Relaxed surfaces of Ba2Ca3Mg2 (Cmmm)

Miller indices refer to the conventional cell with roughly a = 4.1 Å, b = 33.8 Å, c = 4.0 Å. A slab's termination, or an adsorbate's site, needn't be the most stable one. Unless it was free, the lattice is the bulk crystal's, which may come from another functional.

A (010) slab (2 Ba, 3 Ca and 2 Mg atoms), relaxed in PBEsol:
7
Lattice="4.0125 0 0 0 4.1172 0 0 0 29.0007" pbc="T T F"
Ba 0 0 7.926
Mg 2.006 2.059 10.167
Ca 0 0 11.966
Ca 2.006 2.059 14.5
Ca 0 0 17.035
Mg 2.006 2.059 18.834
Ba 0 0 21.075

A (111) slab (8 Ba, 12 Ca and 8 Mg atoms), relaxed in PBEsol with the first 14 atoms held:
28
Lattice="5.749 0 0 -1.4743 17.0614 0 0 0 25.5017" pbc="T T F"
Ba 4.423 10.001 10.763
Mg 1.548 12.314 10.959
Ca 4.423 14.072 11.107
Ca 1.548 16.577 11.319
Ca 0.148 2.021 11.531
Mg 3.022 3.779 11.679
Ba 0.148 6.093 11.875
Ba 1.622 9.759 13.627
Mg 4.497 12.072 13.822
Ca 1.622 13.83 13.971
Ca -1.252 16.335 14.183
Ca 3.096 1.779 14.394
Mg 0.222 3.537 14.543
Ba 3.096 5.851 14.738
Ba 1.43 10.352 7.776
Mg 4.349 12.61 8.227
Ca 1.498 14.363 8.342
Ca -1.35 16.811 8.557
Ca 3.014 2.186 8.755
Ba 3.037 6.248 8.806
Mg 0.148 3.916 8.926
Mg 1.623 11.936 16.576
Ba 4.482 9.603 16.695
Ca 4.505 13.665 16.747
Ca 1.646 16.102 16.945
Ca 0.272 1.489 17.16
Mg 3.17 3.242 17.274
Ba 0.34 5.499 17.726

A (171) slab (10 Ba, 15 Ca and 10 Mg atoms), relaxed in PBEsol with the first 23 atoms held:
35
Lattice="5.749 0 0 1.1783 19.7529 0 0 0 32.414" pbc="T T F"
Ca 1.77 5.884 12.454
Ca 4.571 11.675 12.541
Ba 4.719 0.904 12.846
Mg 1.696 13.194 13.439
Ca 4.645 8.048 13.734
Mg 1.844 2.903 14.029
Ba 4.571 15.192 14.621
Ca 4.719 4.421 14.927
Ca 1.77 10.212 15.014
Ba 3.096 19.194 15.32
Mg 4.645 11.73 15.912
Ca 1.844 6.585 16.207
Mg 4.793 1.44 16.502
Ba 1.77 13.729 17.094
Ca 1.918 2.958 17.4
Ca 4.719 8.749 17.487
Ba 6.045 17.731 17.793
Mg 1.844 10.267 18.385
Ca 4.793 5.122 18.68
Mg 3.17 19.729 18.975
Ba 4.719 12.266 19.568
Ca 4.867 1.495 19.873
Ca 1.918 7.286 19.96
Ba 4.633 4.314 7.76
Mg 1.746 5.964 9.223
Ca 4.615 7.456 10.105
Ba 1.79 2.482 10.316
Mg 4.655 4.386 11.437
Ca 1.726 9.501 11.37
Ca 1.962 3.669 21.044
Mg 4.782 8.784 20.977
Ba 1.898 10.688 22.098
Ca 4.822 5.714 22.309
Mg 1.943 7.206 23.191
Ba 4.805 8.856 24.654

A (131) slab (8 Ba, 12 Ca and 8 Mg atoms), relaxed in PBEsol with the first 10 atoms held:
28
Lattice="5.749 0 0 1.3263 17.5387 0 0 0 27.4005" pbc="T T F"
Ca 1.622 12.277 11.69
Ca 4.497 14.714 12.308
Ca 1.622 17.151 12.925
Mg 3.17 1.322 13.359
Ba 4.571 7.61 13.471
Ba 0.296 3.573 13.93
Mg 1.696 9.86 14.041
Ca 4.571 11.571 14.475
Ca 1.696 14.008 15.093
Ca 4.571 16.445 15.711
Ba 4.448 9.048 7.828
Mg 1.599 11.189 8.646
Ca 4.492 12.975 8.979
Ca 1.642 15.387 9.622
Ca 3.22 0.226 10.209
Mg 0.375 1.906 10.663
Ba 3.304 4.263 10.758
Ba 1.545 8.255 10.759
Mg 4.462 10.511 11.166
Mg 0.405 0.672 16.234
Ba 3.322 2.928 16.641
Ba 1.562 6.92 16.643
Mg 4.491 9.277 16.738
Ca 1.646 10.957 17.191
Ca 4.551 13.334 17.779
Ca 1.701 15.746 18.422
Mg 4.594 17.532 18.754
Ba 0.419 2.135 19.573

A (151) slab (8 Ba, 12 Ca and 8 Mg atoms), relaxed in PBEsol with the first 14 atoms held:
28
Lattice="5.749 0 0 -1.6222 18.4563 0 0 0 28.879" pbc="T T F"
Ca 4.571 9.429 12.137
Mg -1.252 16.805 12.134
Ba 3.244 0.487 13.038
Ca 1.696 11.745 13.116
Ba 1.77 4.547 13.194
Mg 4.645 6.686 14.098
Ca -1.178 14.061 14.095
Ca 1.77 8.311 14.784
Mg 1.696 15.686 14.781
Ba -1.178 17.825 15.685
Ba 4.719 3.429 15.841
Ca 4.645 10.627 15.763
Mg 1.844 5.567 16.745
Ca 1.77 12.943 16.742
Ba 1.7 7.141 7.722
Mg 4.57 8.966 8.948
Ca 1.685 10.617 9.599
Ba 4.598 5.631 10.527
Ca 4.545 12.855 10.57
Mg 1.7 7.76 11.324
Ca 1.647 15.136 11.508
Ca 4.694 7.236 17.371
Mg -1.108 14.612 17.555
Ca 1.796 9.517 18.309
Ba 1.743 16.741 18.352
Ca 4.655 11.755 19.28
Mg 1.77 13.406 19.931
Ba -1.108 15.231 21.157

A (130) slab (8 Ba, 12 Ca and 8 Mg atoms), relaxed in PBEsol:
28
Lattice="4.0125 0 0 0 18.0877 0 0 0 30.3309" pbc="T T F"
Mg 2.006 5.647 8.164
Ca 0 17.129 8.489
Ba 0 8.722 8.928
Ca 2.006 2.271 9.379
Ba 0 13.27 9.572
Ca 0 5.165 10.744
Mg 2.006 16.036 10.892
Mg 2.006 7.64 11.775
Ca 0 0.437 12.121
Ba 0 10.491 12.815
Ca 2.006 3.445 13.355
Ba 0 14.652 13.563
Ca 0 6.656 14.277
Mg 2.006 17.539 14.715
Mg 2.006 8.983 15.616
Ca 0 1.779 16.054
Ba 0 11.871 16.768
Ca 2.006 4.99 16.976
Ba 0 16.031 17.516
Ca 0 7.998 18.21
Mg 2.006 0.794 18.556
Mg 2.006 10.486 19.439
Ca 0 3.269 19.587
Ba 0 13.252 20.759
Ca 2.006 6.164 20.952
Ba 0 17.8 21.402
Ca 0 9.394 21.842
Mg 2.006 2.787 22.167

A (0 14 1) slab (12 Ba, 18 Ca and 12 Mg atoms), relaxed in PBEsol with the first 22 atoms held:
42
Lattice="4.1172 0 0 2.0586 32.8319 0 0 0 31.2485" pbc="T T F"
Ca 2.059 19.323 12.508
Mg 2.059 10.242 13.003
Ba 4.117 31.322 12.96
Ca 4.117 12.872 13.473
Ca 4.117 22.341 13.62
Ba 4.117 3.891 14.133
Mg 2.059 24.971 14.09
Ca 2.059 15.89 14.585
Ba 4.117 27.89 15.038
Mg 2.059 6.809 15.081
Ca 4.117 9.439 15.551
Ca 4.117 18.908 15.697
Ba 4.117 0.458 16.211
Mg 2.059 21.538 16.168
Ca 2.059 12.457 16.663
Ba 4.117 24.457 17.115
Mg 2.059 3.377 17.158
Ca 4.117 6.007 17.629
Ca 4.117 15.476 17.775
Mg 2.059 18.106 18.246
Ba 2.059 29.857 18.289
Ca 2.059 9.025 18.741
Ba 4.117 14.406 7.973
Mg 2.059 17.143 9.085
Ca 4.117 19.741 9.379
Ba 4.117 10.83 9.997
Ca 2.059 22.768 10.546
Mg 2.059 13.688 10.877
Ca 4.117 16.299 11.476
Ca 4.117 25.825 11.584
Ba 4.117 7.374 12.126
Mg 2.059 28.444 12.209
Mg 4.117 32.736 19.039
Ba 4.117 20.974 19.123
Ca 4.117 2.523 19.665
Ca 4.117 12.048 19.772
Mg 2.059 14.66 20.371
Ca 2.059 5.58 20.702
Ba 4.117 17.517 21.252
Ca 4.117 8.607 21.87
Mg 2.059 11.205 22.163
Ba 4.117 13.942 23.275

A (041) slab (8 Ba, 12 Ca and 8 Mg atoms), relaxed in PBEsol with the first 12 atoms held:
28
Lattice="4.1172 0 0 2.0586 18.7997 0 0 0 30.3384" pbc="T T F"
Ba 2.059 5.98 12.352
Ca 2.059 15.935 12.614
Ca 4.117 12.805 13.355
Ca 2.059 9.675 14.096
Ba 4.117 0.83 14.358
Mg 4.117 7.223 15.157
Mg 4.117 16.674 15.181
Ba 2.059 4.267 15.98
Ca 2.059 14.222 16.242
Ca 4.117 11.092 16.983
Ca 2.059 7.962 17.725
Ba 2.059 17.917 17.987
Mg 4.117 10.922 8.139
Ba 2.059 7.802 8.711
Ca 2.059 17.627 9.121
Ca 4.117 14.336 9.648
Ba 4.117 2.618 10.477
Ca 2.059 11.336 10.664
Mg 4.117 8.861 11.544
Mg 4.117 18.524 11.574
Mg 4.117 5.373 18.764
Mg 4.117 15.036 18.795
Ca 2.059 12.561 19.675
Ba 2.059 2.479 19.861
Ca 4.117 9.561 20.69
Ca 2.059 6.27 21.217
Ba 2.059 16.095 21.627
Mg 4.117 12.975 22.199

A (061) slab (8 Ba, 12 Ca and 8 Mg atoms), relaxed in PBEsol with the first 14 atoms held:
28
Lattice="4.1172 0 0 2.0586 20.8309 0 0 0 30.569" pbc="T T F"
Ba 2.059 19.262 12.549
Mg 4.117 16.207 12.845
Ca 2.059 13.608 13.463
Ca 4.117 10.397 13.647
Ca 2.059 7.186 13.832
Mg 4.117 4.586 14.449
Ba 2.059 1.532 14.745
Ba 2.059 16.943 15.824
Mg 4.117 13.889 16.12
Ca 2.059 11.289 16.737
Ca 4.117 8.078 16.922
Ca 2.059 4.867 17.106
Mg 4.117 2.268 17.724
Ba 4.117 20.044 18.02
Ba 2.059 6.668 8.175
Mg 4.117 9.773 8.176
Ca 4.117 12.651 10.333
Ca 2.059 15.949 10.274
Ca 2.059 9.474 10.751
Mg 4.117 6.768 11.171
Ba 2.059 3.744 11.403
Ba 2.059 14.731 19.166
Mg 4.117 11.707 19.398
Ca 2.059 9.001 19.818
Ca 4.117 5.824 20.236
Ca 2.059 2.526 20.295
Mg 4.117 8.702 22.393
Ba 2.059 11.807 22.394

A (170) slab (8 Ba, 12 Ca and 8 Mg atoms), relaxed in PBEsol with the first 7 atoms held:
28
Lattice="4.0125 0 0 0 22.2862 0 0 0 28.0439" pbc="T T F"
Ba 0 13.6 13.793
Mg 2.006 16.702 13.862
Ca 2.006 0.342 14.237
Ca 0 3.591 14.181
Ca 0 19.379 14.292
Mg 2.006 6.268 14.611
Ba 0 9.37 14.68
Ca 0 20.76 8.005
Ca 2.006 17.434 8.067
Ca 0 14.143 8.158
Ba 0 4.14 8.442
Mg 2.006 1.142 8.456
Ba 0 10.919 10.529
Mg 2.006 13.968 10.79
Ca 0 0.958 11.068
Ca 2.006 19.97 11.091
Ca 0 16.697 11.155
Mg 2.006 3.651 11.428
Ba 0 6.71 11.601
Ba 0 16.273 16.97
Mg 2.006 19.282 16.999
Ca 0 21.961 17.232
Ca 0 6.215 17.264
Ca 2.006 2.861 17.379
Mg 2.006 9.002 17.592
Ba 0 12.077 17.792
Mg 2.006 0.202 19.815
Ba 0 19.351 20.021
